Relaxed point defects in Nd2O2S (P-3m1)

Each is one defect in a periodic cell, named by the atoms that it adds and removes. Nearby atoms may have rearranged, and its site needn't be the most stable one. Unless it was free, the lattice is the bulk crystal's, which may come from another functional.

N in place of one O atom (NNd20O19S10, charge +1, atomic moments summing to 1.4 μB), loosely relaxed in r2SCAN:
50
Lattice="5.9556 3.4384 6.8346 -3.9704 6.8769 6.8346 -3.9704 -6.8769 6.8346" pbc="T T T"
O 1.945 1.173 2.577
O -1.989 -1.173 4.292
N 0.002 2.301 4.415
Nd -2.074 1.075 4.973
Nd 2.099 1.059 4.951
S -3.968 -6.873 6.835
S -1.985 -3.436 6.835
S 0.003 0.01 6.817
S -1.947 3.428 6.794
S 1.954 3.424 6.778
Nd -3.975 -4.572 8.659
Nd 1.989 -1.145 8.747
Nd -1.978 -1.142 8.753
Nd -3.966 2.289 8.761
Nd 0.002 2.287 8.751
Nd 3.983 2.288 8.76
Nd -1.982 5.735 8.75
Nd 1.986 5.739 8.758
O -3.965 -2.309 9.388
O -0.002 -2.288 9.364
O 1.993 1.149 9.354
O -1.982 1.155 9.361
O -3.963 4.584 9.358
O 0.006 4.584 9.355
O 4.01 4.604 9.407
O 1.986 -1.151 11.12
O -5.976 -1.11 11.12
O -1.965 -1.116 11.125
O -3.965 2.296 11.129
O 0.01 2.285 11.123
O -1.969 5.698 11.121
O 1.977 5.724 11.128
Nd 0.009 -2.29 11.736
Nd 1.982 1.127 11.736
Nd -5.958 1.172 11.742
Nd -1.972 1.164 11.746
Nd -3.966 4.578 11.745
Nd 0.006 4.562 11.739
Nd 1.999 8.021 11.741
Nd -3.976 -2.13 11.764
S -3.977 0.04 13.689
S 0.002 -0.008 13.667
S -1.983 3.441 13.672
S 1.982 3.42 13.664
S 0.029 6.866 13.673
Nd -3.975 2.303 15.591
Nd -0.013 2.292 15.583
O -1.982 1.139 16.198
O 0.012 4.589 16.191
O -3.944 2.289 17.965

N in place of one O atom (NNd20O19S10, charge +3), loosely relaxed in r2SCAN:
50
Lattice="5.9556 3.4384 6.8346 -3.9704 6.8769 6.8346 -3.9704 -6.8769 6.8346" pbc="T T T"
O 1.318 1.498 3.128
N 0.427 2.04 3.904
O -1.975 -1.158 4.298
Nd -2.091 1.067 4.937
Nd 2.235 1.006 5.287
S -0.008 0.013 6.793
S -1.91 3.388 6.757
S 1.978 3.448 6.806
S -1.972 -3.47 6.881
S -3.944 6.871 6.863
Nd -4.232 -4.442 8.388
Nd 0.021 2.25 8.746
Nd -1.988 5.563 8.699
Nd -1.989 -1.161 8.754
Nd 2.013 -1.136 8.786
Nd -3.952 2.247 8.785
Nd 4.008 2.297 8.775
Nd 1.933 5.74 8.761
O 2.02 1.147 9.345
O -0.013 4.537 9.344
O -4.002 -2.323 9.4
O 0.016 -2.281 9.361
O -1.967 1.124 9.351
O -3.937 4.551 9.365
O 3.963 4.625 9.387
O -5.935 -1.112 11.147
O -2.006 -1.134 11.133
O 0.009 2.277 11.118
O 1.966 5.719 11.126
O -1.933 5.788 11.068
O 1.966 -1.154 11.155
O -3.973 2.305 11.152
Nd -0.02 -2.311 11.716
Nd 1.98 1.135 11.717
Nd -1.99 1.178 11.712
Nd 0.012 4.544 11.727
Nd -3.948 4.594 11.737
Nd 2.032 8.017 11.728
Nd -3.964 -2.151 11.779
Nd -5.963 1.18 11.761
S -0.135 0.055 13.59
S 1.996 3.41 13.645
S -4.04 0.039 13.747
S -1.971 3.473 13.675
S 0.146 6.817 13.743
Nd -3.836 2.382 15.534
Nd 0.001 2.339 15.596
O -1.949 1.168 16.192
O 0.008 4.594 16.217
O -3.985 2.224 17.907

N in place of one O atom (NNd20O19S10, atomic moments summing to 0.7 μB), loosely relaxed in r2SCAN:
50
Lattice="5.9556 3.4384 6.8346 -3.9704 6.8769 6.8346 -3.9704 -6.8769 6.8346" pbc="T T T"
O 1.99 1.15 2.533
O -1.985 -1.171 4.281
N 0.009 2.294 4.333
Nd -2.036 1.111 4.914
Nd 2.059 1.112 4.917
S -3.962 -6.866 6.832
S -1.985 -3.435 6.831
S 0.007 0.01 6.815
S -1.963 3.434 6.813
S 1.985 3.434 6.813
Nd -3.967 -4.577 8.735
Nd -1.975 -1.141 8.743
Nd 1.992 -1.144 8.739
Nd -3.964 2.298 8.743
Nd 0.007 2.294 8.737
Nd 3.974 2.287 8.74
Nd -1.978 5.732 8.739
Nd 1.99 5.733 8.739
O -3.963 -2.283 9.366
O 0.009 -2.285 9.357
O 1.988 1.145 9.353
O -1.979 1.154 9.355
O -3.962 4.589 9.355
O 0.007 4.582 9.352
O 3.978 4.582 9.362
O -5.963 -1.121 11.12
O -1.959 -1.123 11.118
O 1.992 -1.147 11.12
O -3.96 2.297 11.122
O 0.01 2.29 11.118
O -1.972 5.709 11.114
O 1.971 5.734 11.112
Nd 0.01 -2.29 11.737
Nd -3.96 -2.217 11.748
Nd 1.987 1.137 11.736
Nd -5.947 1.159 11.741
Nd -1.973 1.158 11.737
Nd -3.962 4.587 11.735
Nd 0.005 4.578 11.736
Nd 2.005 8.019 11.737
S -3.961 0.028 13.671
S 0.011 -0.001 13.664
S -1.979 3.44 13.659
S 1.976 3.426 13.67
S 0.027 6.868 13.667
Nd -3.964 2.3 15.58
Nd 0.001 2.296 15.581
O -1.978 1.145 16.193
O 0.007 4.593 16.195
O -3.934 2.301 17.954

N in place of one O atom (NNd20O19S10, charge +2, atomic moments summing to 0.7 μB), loosely relaxed in r2SCAN:
50
Lattice="5.9556 3.4384 6.8346 -3.9704 6.8769 6.8346 -3.9704 -6.8769 6.8346" pbc="T T T"
O 1.322 1.536 3.116
N 0.385 2.09 3.974
O -1.967 -1.149 4.289
Nd -2.022 1.091 4.893
Nd 2.183 1.033 5.242
S -3.942 -0.015 6.8
S -0.001 -0.011 6.831
S -1.912 3.399 6.775
S 1.99 3.449 6.834
S -1.968 -3.461 6.855
S -3.945 6.869 6.852
Nd -4.201 -4.453 8.444
Nd -1.989 -1.16 8.74
Nd -1.997 5.601 8.724
Nd 2.009 -1.137 8.783
Nd -3.954 2.251 8.77
Nd 0.018 2.26 8.751
Nd 4 2.301 8.761
Nd 1.93 5.736 8.753
O -4.007 -2.285 9.349
O 0.017 -2.291 9.372
O -1.97 1.124 9.357
O 2.016 1.149 9.358
O -0.02 4.546 9.354
O -3.937 4.552 9.362
O 3.943 4.616 9.357
O -5.923 -1.137 11.138
O -2.007 -1.149 11.127
O -3.97 2.299 11.143
O 0.003 2.278 11.124
O 1.987 5.718 11.122
O -1.933 5.761 11.089
O 1.974 -1.154 11.154
Nd -0.013 -2.312 11.728
Nd -3.945 -2.238 11.72
Nd 1.985 1.142 11.727
Nd -1.995 1.162 11.719
Nd -3.947 4.589 11.738
Nd 0.025 4.554 11.737
Nd 2.032 8.01 11.729
Nd -5.952 1.158 11.759
S -0.127 0.051 13.589
S -4.042 0.026 13.741
S -1.99 3.462 13.68
S 0.127 6.822 13.737
Nd -0.003 2.337 15.582
Nd -3.884 2.364 15.567
O -1.966 1.174 16.192
O 0.008 4.59 16.216
O -3.963 2.234 17.934
